Relaxed crystal structures

BiCu4O3 (P4/nbm), relaxed in r2SCAN+rVV10:
{"group": "P4/nbm", "origin": 2, "cell": {"a": 4.887, "c": 8.562}, "sites": [["Bi", "2a", 0.25, 0.25, 0], ["Cu", "8m", 0.0777, 0.9223, 0.3762], ["O", "2c", 0.75, 0.25, 0], ["O", "4g", 0.25, 0.25, 0.2705]]}

BiCu4O3 (P-1), relaxed in r2SCAN+rVV10:
{"group": "P-1", "cell": {"a": 4.113, "b": 3.729, "c": 13.763, "alpha": 92.52, "beta": 86.3, "gamma": 92.71}, "sites": [["Bi", "2i", 0.2647, 0.2863, 0.0912], ["O", "2i", 0.7379, 0.2613, 0.007], ["O", "2i", 0.5656, 0.7082, 0.1832], ["Cu", "2i", 0.7763, 0.4861, 0.2751], ["Cu", "2i", 0.3171, 0.9341, 0.2816], ["O", "2i", 0.0299, 0.2303, 0.3495], ["Cu", "2i", 0.3057, 0.4835, 0.439], ["Cu", "2i", 0.716, 0.9993, 0.4377]]}

BiCu4O3 (P-1), relaxed in r2SCAN+rVV10:
{"group": "P-1", "cell": {"a": 4.208, "b": 4.068, "c": 13.068, "alpha": 83.21, "beta": 82.27, "gamma": 93.43}, "sites": [["Cu", "1a", 0, 0, 0], ["Cu", "1e", 0.5, 0.5, 0], ["O", "2i", 0.1981, 0.2159, 0.101], ["O", "2i", 0.7063, 0.7106, 0.1019], ["Bi", "2i", 0.7906, 0.2954, 0.2052], ["O", "2i", 0.0853, 0.581, 0.2918], ["Cu", "2i", 0.2211, 0.2996, 0.4032], ["Cu", "2i", 0.8629, 0.7775, 0.4034], ["Cu", "2i", 0.3276, 0.7643, 0.5002]]}

Bi2O3 (P-1), no spin, relaxed in r2SCAN+rVV10:
{"group": "P-1", "cell": {"a": 3.568, "b": 4.27, "c": 5.541, "alpha": 91.97, "beta": 104.8, "gamma": 90.97}, "sites": [["Bi", "2i", 0.3164, 0.2195, 0.7359], ["O", "1a", 0, 0, 0], ["O", "2i", 0.2553, 0.7662, 0.5386]]}

BiCu4O3 (P-1), relaxed in r2SCAN+rVV10:
{"group": "P-1", "cell": {"a": 3.954, "b": 3.946, "c": 67.667, "alpha": 90.49, "beta": 88.84, "gamma": 91.37}, "sites": [["Bi", "2i", 0.2755, 0.2842, 0.0183], ["O", "2i", 0.7422, 0.2577, 0], ["O", "2i", 0.6241, 0.6439, 0.0369], ["Cu", "2i", 0.8418, 0.4128, 0.056], ["Cu", "2i", 0.384, 0.8702, 0.056], ["O", "2i", 0.1091, 0.1454, 0.0713], ["Cu", "2i", 0.3527, 0.3982, 0.0892], ["Cu", "2i", 0.8527, 0.8982, 0.0892], ["O", "2i", 0.5963, 0.651, 0.1071], ["Cu", "2i", 0.3214, 0.9261, 0.1224], ["Cu", "2i", 0.8636, 0.3835, 0.1224], ["O", "2i", 0.0813, 0.1524, 0.1415], ["Bi", "2i", 0.4298, 0.5121, 0.1601], ["O", "2i", 0.9631, 0.5386, 0.1784], ["O", "2i", 0.4476, 0.054, 0.1784], ["Bi", "2i", 0.9809, 0.0805, 0.1967], ["O", "2i", 0.3295, 0.4401, 0.2153], ["Cu", "2i", 0.5471, 0.209, 0.2344], ["Cu", "2i", 0.0893, 0.6664, 0.2344], ["O", "2i", 0.8142, 0.9413, 0.2497], ["Cu", "2i", 0.0581, 0.1939, 0.2676], ["Cu", "2i", 0.558, 0.6939, 0.2676], ["O", "2i", 0.3019, 0.4465, 0.2855], ["Cu", "2i", 0.0268, 0.7212, 0.3008], ["Cu", "2i", 0.5689, 0.1787, 0.3008], ["O", "2i", 0.7864, 0.9474, 0.3199], ["Bi", "2i", 0.1354, 0.3071, 0.3384], ["O", "2i", 0.6685, 0.3333, 0.3568], ["O", "2i", 0.1528, 0.8487, 0.3568], ["Bi", "2i", 0.6868, 0.8757, 0.3751], ["O", "2i", 0.0368, 0.2366, 0.3935], ["Cu", "2i", 0.252, 0.0097, 0.4129], ["Cu", "2i", 0.8011, 0.4612, 0.4129], ["O", "2i", 0.5247, 0.7408, 0.4273], ["Cu", "2i", 0.7911, 0.0148, 0.4451], ["Cu", "2i", 0.2456, 0.4704, 0.445], ["Cu", "2i", 0.2604, -0.0026, 0.4678], ["Cu", "2i", 0.7614, 0.494, 0.4678], ["Cu", "2i", 0.2547, 0.5051, 0.4892], ["Cu", "2i", 0.7526, -0.008, 0.4892]]}

BiCu4O3 (P-1), relaxed in r2SCAN+rVV10:
{"group": "P-1", "cell": {"a": 3.93, "b": 3.922, "c": 69.124, "alpha": 91.14, "beta": 89.55, "gamma": 90.2}, "sites": [["O", "2i", 0.7432, 0.2567, 0], ["Bi", "2i", 0.2803, 0.289, 0.0181], ["O", "2i", 0.6184, 0.6379, 0.0374], ["Cu", "2i", 0.8501, 0.3781, 0.0549], ["Cu", "2i", 0.3501, 0.878, 0.0549], ["O", "2i", 0.0817, 0.1182, 0.0724], ["Bi", "2i", 0.4199, 0.4671, 0.0916], ["O", "2i", 0.9569, 0.4993, 0.1097], ["O", "2i", 0.4433, 0.0128, 0.1098], ["Bi", "2i", -0.0195, 0.0451, 0.1279], ["O", "2i", 0.3185, 0.3939, 0.1471], ["Cu", "2i", 0.5502, 0.134, 0.1646], ["Cu", "2i", 0.0501, 0.6341, 0.1646], ["O", "2i", 0.7819, 0.8742, 0.1822], ["Bi", "2i", 0.1208, 0.224, 0.2014], ["O", "2i", 0.657, 0.2566, 0.2195], ["O", "2i", 0.1448, 0.7688, 0.2195], ["Bi", "2i", 0.6805, 0.8009, 0.2376], ["O", "2i", 0.0336, 0.1647, 0.2557], ["Cu", "2i", 0.255, 0.9359, 0.2747], ["Cu", "2i", 0.7957, 0.3949, 0.2747], ["O", "2i", 0.5244, 0.6723, 0.2902], ["Cu", "2i", 0.7719, 0.9282, 0.3076], ["Cu", "2i", 0.2716, 0.4279, 0.3075], ["O", "2i", 0.0199, 0.1844, 0.3249], ["Cu", "2i", 0.2682, 0.9415, 0.3422], ["Cu", "2i", 0.7687, 0.441, 0.3422], ["O", "2i", 0.5168, 0.698, 0.3594], ["Cu", "2i", 0.7648, 0.9546, 0.3766], ["Cu", "2i", 0.2639, 0.4537, 0.3766], ["O", "2i", 0.012, 0.2104, 0.3939], ["Cu", "2i", 0.2568, 0.9715, 0.4115], ["Cu", "2i", 0.7646, 0.4639, 0.4115], ["O", "2i", 0.5098, 0.7247, 0.4279], ["Cu", "2i", 0.7808, 0.0009, 0.4454], ["Cu", "2i", 0.2342, 0.4608, 0.4454], ["Cu", "2i", 0.2536, 0.9924, 0.4679], ["Cu", "2i", 0.7551, 0.4851, 0.4679], ["Cu", "2i", 0.7502, 0.9884, 0.4893], ["Cu", "2i", 0.2527, 0.5041, 0.4893]]}

BiCu4O3 (P-1), relaxed in r2SCAN+rVV10:
{"group": "P-1", "cell": {"a": 3.984, "b": 3.978, "c": 66.917, "alpha": 90.8, "beta": 89.09, "gamma": 90.63}, "sites": [["O", "2i", 0.7421, 0.2578, 0], ["Bi", "2i", 0.2794, 0.2884, 0.0184], ["O", "2i", 0.6208, 0.6408, 0.0373], ["Cu", "2i", 0.8411, 0.4117, 0.0565], ["Cu", "2i", 0.3823, 0.8703, 0.0565], ["O", "2i", 0.1096, 0.1469, 0.072], ["Cu", "2i", 0.3548, 0.401, 0.0897], ["Cu", "2i", 0.8549, 0.9012, 0.0897], ["O", "2i", 0.6001, 0.6554, 0.1074], ["Cu", "2i", 0.3264, 0.9319, 0.1229], ["Cu", "2i", 0.8687, 0.3895, 0.1229], ["O", "2i", 0.0867, 0.1593, 0.1422], ["Bi", "2i", 0.4287, 0.5118, 0.1606], ["O", "2i", 0.4736, 0.0655, 0.1789], ["O", "2i", 0.9736, 0.5655, 0.1789], ["Bi", "2i", 0.919, 0.0203, 0.1971], ["O", "2i", 0.5673, 0.6763, 0.2156], ["Cu", "2i", 0.7966, 0.4578, 0.2349], ["Cu", "2i", 0.3388, 0.9154, 0.2349], ["O", "2i", 0.062, 0.1884, 0.2503], ["Cu", "2i", 0.3073, 0.4424, 0.2681], ["Cu", "2i", 0.8074, 0.9424, 0.2681], ["O", "2i", 0.5527, 0.6963, 0.2858], ["Cu", "2i", 0.2758, 0.9693, 0.3012], ["Cu", "2i", 0.8181, 0.4269, 0.3012], ["O", "2i", 0.0474, 0.2084, 0.3205], ["Bi", "2i", 0.6956, 0.8643, 0.339], ["O", "2i", 0.6409, 0.3191, 0.3572], ["O", "2i", 0.141, 0.819, 0.3572], ["Bi", "2i", 0.1863, 0.373, 0.3755], ["O", "2i", 0.5294, 0.7272, 0.3938], ["Cu", "2i", 0.7449, 0.5015, 0.4134], ["Cu", "2i", 0.2944, 0.9525, 0.4134], ["O", "2i", 0.0191, 0.2339, 0.4278], ["Cu", "2i", 0.2882, 0.5115, 0.4454], ["Cu", "2i", 0.7401, 0.9635, 0.4453], ["Cu", "2i", 0.2585, 0.9919, 0.468], ["Cu", "2i", 0.7583, 0.4936, 0.468], ["Cu", "2i", 0.2519, 0.4918, 0.4892], ["Cu", "2i", 0.7538, 1.0033, 0.4892]]}

BiCu4O3 (C2/m), no spin, relaxed in r2SCAN+rVV10:
{"group": "C2/m", "cell": {"a": 5.441, "b": 5.581, "c": 27.581, "beta": 90.75}, "sites": [["Bi", "4i", 0.1003, 0, 0.8239], ["Bi", "4i", 0.3481, 0, 0.2672], ["Cu", "2a", 0, 0, 0], ["Cu", "2b", 0, 0.5, 0], ["Cu", "4h", 0, 0.2504, 0.5], ["Cu", "4i", 0.2279, 0, 0.4431], ["Cu", "4i", 0.237, 0, 0.5574], ["Cu", "8j", 0.0079, 0.2265, 0.6397], ["Cu", "8j", 0.2455, 0.2712, 0.9166], ["O", "4i", 0.0164, 0, 0.6879], ["O", "4i", 0.2471, 0, 0.9553], ["O", "4i", 0.264, 0, 0.131], ["O", "4i", 0.4909, 0, 0.3966], ["O", "8j", 0.1243, 0.2437, 0.2216]]}

BiCu4O3 (P-1), no spin, relaxed in r2SCAN+rVV10:
{"group": "P-1", "cell": {"a": 3.915, "b": 3.957, "c": 40.774, "alpha": 91.14, "beta": 88.06, "gamma": 91.5}, "sites": [["O", "2i", 0.7428, 0.2577, -0.0002], ["Bi", "2i", 0.2696, 0.2873, 0.0305], ["O", "2i", 0.6225, 0.6481, 0.0612], ["Cu", "2i", 0.8336, 0.4206, 0.0932], ["Cu", "2i", 0.377, 0.8786, 0.093], ["O", "2i", 0.0983, 0.1553, 0.1187], ["Cu", "2i", 0.3387, 0.4105, 0.1485], ["Cu", "2i", 0.8387, 0.9105, 0.1485], ["O", "2i", 0.5791, 0.6657, 0.1784], ["Cu", "2i", 0.3006, 0.9428, 0.2041], ["Cu", "2i", 0.844, 0.4007, 0.2039], ["O", "2i", 0.0554, 0.1735, 0.2358], ["Bi", "2i", 0.4081, 0.535, 0.2665], ["O", "2i", 0.4204, 0.0798, 0.2968], ["O", "2i", 0.9346, 0.5644, 0.2973], ["Bi", "2i", 0.9475, 0.1099, 0.3276], ["O", "2i", 0.301, 0.472, 0.3581], ["Cu", "2i", 0.5108, 0.2499, 0.3906], ["Cu", "2i", 0.0592, 0.7003, 0.3903], ["O", "2i", 0.7811, 0.9829, 0.4144], ["Cu", "2i", 0.0333, 0.2678, 0.4443], ["Cu", "2i", 0.5062, 0.7092, 0.4441], ["Cu", "2i", 0.015, 0.7495, 0.4822], ["Cu", "2i", 0.4976, 0.2436, 0.4822]]}

BiCu4O3 (Cc), relaxed in r2SCAN+rVV10:
{"group": "Cc", "cell": {"a": 3.993, "b": 133.353, "c": 3.988, "beta": 90.44}, "sites": [["Bi", "4a", 0.0004, 0.0623, 0.0002], ["Bi", "4a", 0, 0.2409, 0.0001], ["Bi", "4a", 0, 0.4195, 0], ["Bi", "4a", 0.1823, 0.1698, 0.1851], ["Bi", "4a", 0.1823, 0.3484, 0.1851], ["Cu", "4a", 0.067, 0.4568, 0.6176], ["Cu", "4a", 0.0683, 0.0995, 0.6115], ["Cu", "4a", 0.0683, 0.2781, 0.6115], ["Cu", "4a", 0.0707, 0.4727, 0.0719], ["Cu", "4a", 0.072, 0.1888, 0.6159], ["Cu", "4a", 0.072, 0.3674, 0.6159], ["Cu", "4a", 0.0912, 0.116, 0.0926], ["Cu", "4a", 0.0912, 0.2053, 0.0926], ["Cu", "4a", 0.0912, 0.2947, 0.0926], ["Cu", "4a", 0.0912, 0.384, 0.0927], ["Cu", "4a", 0.0939, 0.0054, 0.0908], ["Cu", "4a", 0.0952, 0.016, 0.5958], ["Cu", "4a", 0.0948, 0.484, 0.5969], ["Cu", "4a", 0.096, 0.4946, 0.1019], ["Cu", "4a", 0.1103, 0.2219, 0.5693], ["Cu", "4a", 0.1103, 0.4005, 0.5693], ["Cu", "4a", 0.1141, 0.1326, 0.5737], ["Cu", "4a", 0.114, 0.3112, 0.5737], ["Cu", "4a", 0.1164, 0.0432, 0.5686], ["Cu", "4a", 0.1189, 0.0273, 0.1204], ["O", "4a", 0.2332, 0.1607, 0.7358], ["O", "4a", 0.2332, 0.3393, 0.7358], ["O", "4a", 0.3379, 0.1423, 0.3394], ["O", "4a", 0.3379, 0.3209, 0.3395], ["O", "4a", 0.3412, 0.1072, 0.3425], ["O", "4a", 0.3411, 0.1965, 0.3428], ["O", "4a", 0.3412, 0.2858, 0.3425], ["O", "4a", 0.3412, 0.3751, 0.3428], ["O", "4a", 0.3445, 0.2316, 0.3458], ["O", "4a", 0.3445, 0.4102, 0.3458], ["O", "4a", 0.3451, 0.464, 0.3466], ["O", "4a", 0.3461, 0.0531, 0.3476], ["O", "4a", 0.4489, 0.0714, 0.9494], ["O", "4a", 0.4491, 0.25, 0.9495], ["O", "4a", 0.4491, 0.4286, 0.9492]]}

BiCu4O3 (P21/c), relaxed in r2SCAN+rVV10:
{"group": "P2_1/c", "cell": {"a": 16.261, "b": 5.654, "c": 9.441, "beta": 103.91}, "sites": [["Bi", "4e", 0.0844, 0.2294, 0.0185], ["Bi", "4e", 0.1005, 0.7477, 0.2939], ["Cu", "4e", 0.2732, 0.0396, 0.9109], ["Cu", "4e", 0.2775, 0.7397, 0.655], ["Cu", "4e", 0.2831, 0.5112, 0.9178], ["Cu", "4e", 0.285, 0.2133, 0.6562], ["Cu", "4e", 0.4321, 0.5057, 0.2878], ["Cu", "4e", 0.4316, 0.7199, 0.0639], ["Cu", "4e", 0.4317, 0.2169, 0.5639], ["Cu", "4e", 0.4473, -0.0005, 0.3136], ["O", "4e", 0.0137, 0.0833, 0.3301], ["O", "4e", 0.0562, 0.6526, 0.4808], ["O", "4e", 0.1577, 0.1008, 0.856], ["O", "4e", 0.2156, 0.5231, 0.0497], ["O", "4e", 0.3279, 0.0162, 0.2579], ["O", "4e", 0.3902, 0.0008, 0.9589]]}

BiCu4O3 (P2/c), no spin, relaxed in r2SCAN+rVV10:
{"group": "P2/c", "cell": {"a": 3.917, "b": 3.917, "c": 27.411, "beta": 94.4}, "sites": [["Bi", "4g", 0.2429, 0.2183, 0.0458], ["Cu", "4g", 0.1732, 0.3632, 0.6398], ["Cu", "4g", 0.202, 0.0844, 0.2191], ["Cu", "4g", 0.2339, 0.3513, 0.7812], ["Cu", "4g", 0.288, 0.098, 0.3602], ["O", "4g", 0.09, 0.1393, 0.9084], ["O", "4g", 0.2449, 0.2449, 0.5], ["O", "4g", 0.4624, 0.3661, 0.1791]]}

BiCu4O3 (C2), no spin, relaxed in r2SCAN+rVV10:
{"group": "C2", "cell": {"a": 134.221, "b": 3.98, "c": 3.975, "beta": 90.98}, "sites": [["O", "4c", 0.25, 0.2603, 0.7427], ["Bi", "4c", 0.2408, 0.3111, 0.2819], ["O", "4c", 0.2315, 0.645, 0.6324], ["Cu", "4c", 0.2218, 0.4103, 0.8484], ["Cu", "4c", 0.2219, 0.8721, 0.3925], ["O", "4c", 0.2141, 0.1421, 0.1191], ["Cu", "4c", 0.2053, 0.3914, 0.3648], ["Cu", "4c", 0.2053, 0.8913, 0.8651], ["O", "4c", 0.1965, 0.641, 0.6103], ["Cu", "4c", 0.1887, 0.9133, 0.3367], ["Cu", "4c", 0.1887, 0.3719, 0.8783], ["O", "4c", 0.179, 0.1368, 0.096], ["Bi", "4c", 0.1698, 0.4819, 0.4369], ["O", "4c", 0.1607, 0.032, 0.4815], ["O", "4c", 0.1607, 0.532, 0.9815], ["Bi", "4c", 0.1516, 0.9819, 0.9264], ["O", "4c", 0.1424, 0.6368, 0.575], ["Cu", "4c", 0.1327, 0.4134, 0.8047], ["Cu", "4c", 0.1327, 0.8719, 0.3463], ["O", "4c", 0.1249, 0.1412, 0.0694], ["Cu", "4c", 0.1161, 0.3912, 0.3142], ["Cu", "4c", 0.1161, 0.8912, 0.8142], ["O", "4c", 0.1073, 0.6412, 0.559], ["Cu", "4c", 0.0995, 0.9103, 0.2819], ["Cu", "4c", 0.0995, 0.3689, 0.8235], ["O", "4c", 0.0898, 0.1452, 0.0529], ["Bi", "4c", 0.0806, 0.8002, 0.7014], ["O", "4c", 0.0715, 0.2501, 0.6462], ["O", "4c", 0.0715, 0.75, 0.1462], ["Bi", "4c", 0.0624, 0.3005, 0.1912], ["O", "4c", 0.0533, 0.6467, 0.5331], ["Cu", "4c", 0.0434, 0.4152, 0.7486], ["Cu", "4c", 0.0434, 0.8681, 0.2958], ["O", "4c", 0.0361, 0.1445, 0.021], ["Cu", "4c", 0.0274, 0.4192, 0.2902], ["Cu", "4c", 0.0275, 0.8692, 0.7409], ["Cu", "4c", 0.0161, 0.8942, 0.2594], ["Cu", "4c", 0.0161, 0.3944, 0.7591], ["Cu", "4c", 0.0054, 0.3932, 0.252], ["Cu", "4c", 0.0054, 0.8955, 0.7542]]}
